Relaxed structures from a DFT study of CH2C(CH)OH adsorbed on Cu(111)

They can include metastable forms and reference structures, such as a clean host or a free molecule. Learned potentials proposed many of the starting structures, and made any amorphous part.

A slab (C3Cu64H4O), relaxed in rev-vdW-DF2 with the first 32 atoms held:
72
Lattice="10.2041 0 0 -5.102 8.837 0 0 0 22.5" pbc="T T F"
Cu 1.276 0.736 6
Cu 3.826 0.736 6
Cu 6.378 0.736 6
Cu 8.929 0.736 6
Cu 0 2.946 6
Cu 2.551 2.946 6
Cu 5.102 2.946 6
Cu 7.653 2.946 6
Cu -1.276 5.155 6
Cu 1.275 5.155 6
Cu 3.826 5.155 6
Cu 6.378 5.155 6
Cu -2.551 7.364 6
Cu 0 7.364 6
Cu 2.551 7.364 6
Cu 5.102 7.364 6
Cu 0 0 8.083
Cu 2.551 0 8.083
Cu 5.102 0 8.083
Cu 7.653 0 8.083
Cu -1.276 2.209 8.083
Cu 1.275 2.209 8.083
Cu 3.826 2.209 8.083
Cu 6.378 2.209 8.083
Cu -2.551 4.418 8.083
Cu 0 4.418 8.083
Cu 2.551 4.418 8.083
Cu 5.102 4.418 8.083
Cu -3.827 6.628 8.083
Cu -1.276 6.628 8.083
Cu 1.276 6.628 8.083
Cu 3.826 6.628 8.083
Cu 2.516 1.483 10.146
Cu 5.077 1.486 10.146
Cu 3.797 3.703 10.136
Cu 6.354 3.698 10.143
Cu -3.864 8.113 10.135
Cu -1.303 8.117 10.141
Cu 1.257 8.114 10.134
Cu 3.801 8.115 10.132
Cu -0.03 1.513 10.182
Cu 7.628 1.511 10.171
Cu -1.291 3.696 10.171
Cu 1.242 3.695 10.153
Cu -2.562 5.893 10.176
Cu -0.043 5.899 10.153
Cu 2.504 5.901 10.164
Cu 5.093 5.9 10.162
Cu 1.245 0.737 12.21
Cu 6.337 0.746 12.198
Cu 8.891 0.737 12.197
Cu 3.792 0.753 12.219
Cu 2.547 2.944 12.181
Cu 5.037 2.954 12.178
Cu 7.578 2.969 12.225
Cu 1.229 5.193 12.237
Cu 3.789 5.172 12.198
Cu -2.598 7.419 12.185
Cu -0.031 7.421 12.178
Cu 2.519 7.388 12.201
Cu 5.064 7.377 12.213
Cu 0.007 2.91 12.329
Cu -1.314 5.223 12.271
Cu 6.343 5.168 12.266
C 0.001 4.264 13.776
C 7.7 4.107 14.083
H 7.671 3.007 14.231
H 0.894 4.559 14.363
C -1.201 4.669 14.397
H 6.873 4.583 14.624
O -1.236 5.613 15.385
H -0.383 6.089 15.398

A slab (C3Cu64H4O), relaxed in rev-vdW-DF2 with the first 32 atoms held:
72
Lattice="10.2041 0 0 -5.102 8.837 0 0 0 22.5" pbc="T T F"
Cu 1.276 0.736 6
Cu 3.826 0.736 6
Cu 6.378 0.736 6
Cu 8.929 0.736 6
Cu 0 2.946 6
Cu 2.551 2.946 6
Cu 5.102 2.946 6
Cu 7.653 2.946 6
Cu -1.276 5.155 6
Cu 1.275 5.155 6
Cu 3.826 5.155 6
Cu 6.378 5.155 6
Cu -2.551 7.364 6
Cu 0 7.364 6
Cu 2.551 7.364 6
Cu 5.102 7.364 6
Cu 0 0 8.083
Cu 2.551 0 8.083
Cu 5.102 0 8.083
Cu 7.653 0 8.083
Cu -1.276 2.209 8.083
Cu 1.275 2.209 8.083
Cu 3.826 2.209 8.083
Cu 6.378 2.209 8.083
Cu -2.551 4.418 8.083
Cu 0 4.418 8.083
Cu 2.551 4.418 8.083
Cu 5.102 4.418 8.083
Cu -3.827 6.628 8.083
Cu -1.276 6.628 8.083
Cu 1.276 6.628 8.083
Cu 3.826 6.628 8.083
Cu -1.312 3.695 10.135
Cu 1.249 3.699 10.141
Cu 3.808 3.696 10.135
Cu 6.352 3.697 10.133
Cu -0.034 5.902 10.146
Cu 2.526 5.905 10.146
Cu 1.246 8.122 10.136
Cu 3.804 8.117 10.144
Cu -0.011 1.475 10.176
Cu 2.508 1.481 10.154
Cu 5.055 1.483 10.164
Cu 7.644 1.482 10.162
Cu -2.581 5.932 10.182
Cu 5.078 5.93 10.171
Cu -3.841 8.115 10.171
Cu -1.309 8.114 10.153
Cu 3.78 0.775 12.238
Cu 6.34 0.754 12.198
Cu -0.046 3.001 12.185
Cu 2.52 3.004 12.178
Cu 5.07 2.971 12.201
Cu 7.615 2.959 12.212
Cu -1.306 5.156 12.209
Cu 1.241 5.172 12.219
Cu 3.787 5.166 12.198
Cu 6.341 5.157 12.197
Cu -0.003 7.363 12.181
Cu 2.487 7.373 12.178
Cu 5.028 7.389 12.226
Cu 1.237 0.805 12.274
Cu 8.894 0.751 12.265
Cu -2.542 7.329 12.329
C -2.542 8.681 13.778
C 5.156 8.535 14.081
H 5.121 7.434 14.233
H 3.454 0.134 14.366
C 1.36 0.252 14.399
H 9.434 0.178 14.622
O 1.328 1.193 15.39
H 2.185 1.66 15.41

A slab (C3Cu64H4O), relaxed in rev-vdW-DF2 with the first 32 atoms held:
72
Lattice="10.2041 0 0 -5.102 8.837 0 0 0 22.5" pbc="T T F"
Cu 1.276 0.736 6
Cu 3.826 0.736 6
Cu 6.378 0.736 6
Cu 8.929 0.736 6
Cu 0 2.946 6
Cu 2.551 2.946 6
Cu 5.102 2.946 6
Cu 7.653 2.946 6
Cu -1.276 5.155 6
Cu 1.275 5.155 6
Cu 3.826 5.155 6
Cu 6.378 5.155 6
Cu -2.551 7.364 6
Cu 0 7.364 6
Cu 2.551 7.364 6
Cu 5.102 7.364 6
Cu 0 0 8.083
Cu 2.551 0 8.083
Cu 5.102 0 8.083
Cu 7.653 0 8.083
Cu -1.276 2.209 8.083
Cu 1.275 2.209 8.083
Cu 3.826 2.209 8.083
Cu 6.378 2.209 8.083
Cu -2.551 4.418 8.083
Cu 0 4.418 8.083
Cu 2.551 4.418 8.083
Cu 5.102 4.418 8.083
Cu -3.827 6.628 8.083
Cu -1.276 6.628 8.083
Cu 1.276 6.628 8.083
Cu 3.826 6.628 8.083
Cu -0.026 1.487 10.133
Cu 2.513 1.486 10.135
Cu 5.075 1.489 10.141
Cu 7.634 1.486 10.135
Cu 3.791 3.692 10.146
Cu 6.352 3.695 10.146
Cu -2.575 5.907 10.143
Cu 5.072 5.912 10.137
Cu -1.301 3.72 10.171
Cu 1.245 3.722 10.182
Cu -0.016 5.905 10.171
Cu 2.517 5.904 10.153
Cu -3.836 8.109 10.162
Cu -1.287 8.102 10.176
Cu 1.232 8.108 10.153
Cu 3.779 8.11 10.164
Cu 1.236 0.749 12.213
Cu 3.779 0.791 12.185
Cu 6.346 0.794 12.178
Cu 8.896 0.76 12.202
Cu -0.038 2.946 12.197
Cu 2.519 2.947 12.21
Cu 5.066 2.962 12.219
Cu 7.612 2.955 12.198
Cu -1.352 5.179 12.226
Cu 3.822 5.154 12.181
Cu 6.312 5.163 12.178
Cu 2.504 7.402 12.238
Cu 5.063 7.381 12.198
Cu 1.281 5.12 12.329
Cu -2.587 7.377 12.265
Cu -0.039 7.433 12.271
C 1.271 6.474 13.776
C -1.234 6.312 14.083
H -1.263 5.212 14.236
H 2.163 6.77 14.364
C 0.068 6.876 14.397
H -2.061 6.789 14.624
O 0.032 7.819 15.386
H 0.886 8.293 15.402

A slab (C3Cu64H4O), relaxed in rev-vdW-DF2 with the first 32 atoms held:
72
Lattice="10.2041 0 0 -5.102 8.837 0 0 0 22.5" pbc="T T F"
Cu 1.276 0.736 6
Cu 3.826 0.736 6
Cu 6.378 0.736 6
Cu 8.929 0.736 6
Cu 0 2.946 6
Cu 2.551 2.946 6
Cu 5.102 2.946 6
Cu 7.653 2.946 6
Cu -1.276 5.155 6
Cu 1.275 5.155 6
Cu 3.826 5.155 6
Cu 6.378 5.155 6
Cu -2.551 7.364 6
Cu 0 7.364 6
Cu 2.551 7.364 6
Cu 5.102 7.364 6
Cu 0 0 8.083
Cu 2.551 0 8.083
Cu 5.102 0 8.083
Cu 7.653 0 8.083
Cu -1.276 2.209 8.083
Cu 1.275 2.209 8.083
Cu 3.826 2.209 8.083
Cu 6.378 2.209 8.083
Cu -2.551 4.418 8.083
Cu 0 4.418 8.083
Cu 2.551 4.418 8.083
Cu 5.102 4.418 8.083
Cu -3.827 6.628 8.083
Cu -1.276 6.628 8.083
Cu 1.276 6.628 8.083
Cu 3.826 6.628 8.083
Cu -0.024 1.492 10.132
Cu -1.305 3.699 10.131
Cu 1.247 3.696 10.128
Cu -2.578 5.911 10.141
Cu 5.076 5.909 10.148
Cu -3.854 8.117 10.148
Cu 2.54 1.472 10.166
Cu 5.072 1.475 10.161
Cu 7.612 1.482 10.165
Cu 3.81 3.685 10.155
Cu 6.342 3.697 10.154
Cu -0.031 5.926 10.15
Cu 2.516 5.92 10.152
Cu -1.293 8.129 10.196
Cu 1.246 8.134 10.153
Cu 3.788 8.11 10.169
Cu 1.225 0.75 12.205
Cu 8.928 0.769 12.189
Cu -0.04 2.968 12.204
Cu 2.48 2.987 12.184
Cu 5.089 2.968 12.246
Cu 7.649 2.994 12.187
Cu 1.242 5.143 12.178
Cu -1.32 5.173 12.191
Cu 3.79 5.177 12.197
Cu 6.34 5.183 12.206
Cu -0.007 7.35 12.229
Cu -2.603 7.38 12.2
Cu 5.058 7.38 12.221
Cu 3.735 0.78 12.339
Cu 6.376 0.786 12.259
Cu 2.499 7.392 12.265
C 4.908 1.428 13.795
C 0.951 8.025 14.072
H 0.025 7.436 14.243
C 5.871 0.595 14.401
H 4.721 2.349 14.382
H 1.789 7.561 14.608
O 6.702 1.034 15.393
H 6.665 2.01 15.428

A slab (C3Cu64H4O), relaxed in rev-vdW-DF2 with the first 32 atoms held:
72
Lattice="10.2041 0 0 -5.102 8.837 0 0 0 22.5" pbc="T T F"
Cu 1.276 0.736 6
Cu 3.826 0.736 6
Cu 6.378 0.736 6
Cu 8.929 0.736 6
Cu 0 2.946 6
Cu 2.551 2.946 6
Cu 5.102 2.946 6
Cu 7.653 2.946 6
Cu -1.276 5.155 6
Cu 1.275 5.155 6
Cu 3.826 5.155 6
Cu 6.378 5.155 6
Cu -2.551 7.364 6
Cu 0 7.364 6
Cu 2.551 7.364 6
Cu 5.102 7.364 6
Cu 0 0 8.083
Cu 2.551 0 8.083
Cu 5.102 0 8.083
Cu 7.653 0 8.083
Cu -1.276 2.209 8.083
Cu 1.275 2.209 8.083
Cu 3.826 2.209 8.083
Cu 6.378 2.209 8.083
Cu -2.551 4.418 8.083
Cu 0 4.418 8.083
Cu 2.551 4.418 8.083
Cu 5.102 4.418 8.083
Cu -3.827 6.628 8.083
Cu -1.276 6.628 8.083
Cu 1.276 6.628 8.083
Cu 3.826 6.628 8.083
Cu -0.031 1.507 10.15
Cu 5.076 1.49 10.148
Cu 7.626 1.493 10.141
Cu 6.35 3.698 10.148
Cu 5.078 5.91 10.132
Cu -3.855 8.114 10.128
Cu 3.797 8.117 10.131
Cu 2.516 1.501 10.152
Cu -1.293 3.71 10.196
Cu 1.246 3.715 10.153
Cu 3.788 3.691 10.169
Cu -2.562 5.89 10.166
Cu -0.03 5.893 10.161
Cu 2.51 5.9 10.165
Cu -1.292 8.103 10.155
Cu 1.24 8.115 10.154
Cu 1.243 0.723 12.178
Cu 3.79 0.757 12.197
Cu 6.34 0.764 12.206
Cu 8.883 0.754 12.191
Cu -0.006 2.929 12.229
Cu 5.057 2.961 12.221
Cu 7.601 2.961 12.2
Cu 3.825 5.186 12.189
Cu 6.328 5.168 12.205
Cu -2.622 7.405 12.185
Cu -0.013 7.386 12.246
Cu 2.547 7.412 12.187
Cu 5.063 7.385 12.204
Cu 2.498 2.972 12.265
Cu -1.366 5.196 12.339
Cu 1.274 5.204 12.258
C -0.188 5.837 13.795
C 0.944 3.591 14.074
H 0.015 3.006 14.246
C 0.77 5 14.401
H -0.369 6.76 14.38
H 1.78 3.122 14.608
O 1.604 5.434 15.394
H 1.575 6.41 15.425
